Relaxed crystal structures

NaBaP (P63/mmc), relaxed in r2SCAN+rVV10:
{"group": "P6_3/mmc", "cell": {"a": 4.849, "c": 8.28}, "sites": [["Ba", "2a", 0, 0, 0], ["Na", "2d", "1/3", "2/3", 0.75], ["P", "2c", "1/3", "2/3", 0.25]]}

BaMg2P2 (I4/mmm), relaxed in r2SCAN+rVV10:
{"group": "I4/mmm", "cell": {"a": 4.223, "c": 13.362}, "sites": [["Ba", "2a", 0, 0, 0], ["Mg", "4d", 0, 0.5, 0.25], ["P", "4e", 0, 0, 0.3604]]}

Ba2CaMg3P4 (P42/mcm), relaxed in r2SCAN+rVV10:
{"group": "P4_2/mcm", "cell": {"a": 6.148, "c": 13.434}, "sites": [["Ba", "4i", 0.2637, 0.2637, 0], ["Ca", "2b", 0, 0, 0.25], ["Mg", "2d", 0.5, 0.5, 0.25], ["Mg", "4e", 0, 0.5, 0.25], ["P", "8o", 0.2608, 0.2608, 0.3616]]}

BaAuP (P63/mmc), relaxed in r2SCAN+rVV10:
{"group": "P6_3/mmc", "cell": {"a": 4.409, "c": 9.036}, "sites": [["Ba", "2a", 0, 0, 0], ["Au", "2d", "1/3", "2/3", 0.75], ["P", "2c", "1/3", "2/3", 0.25]]}
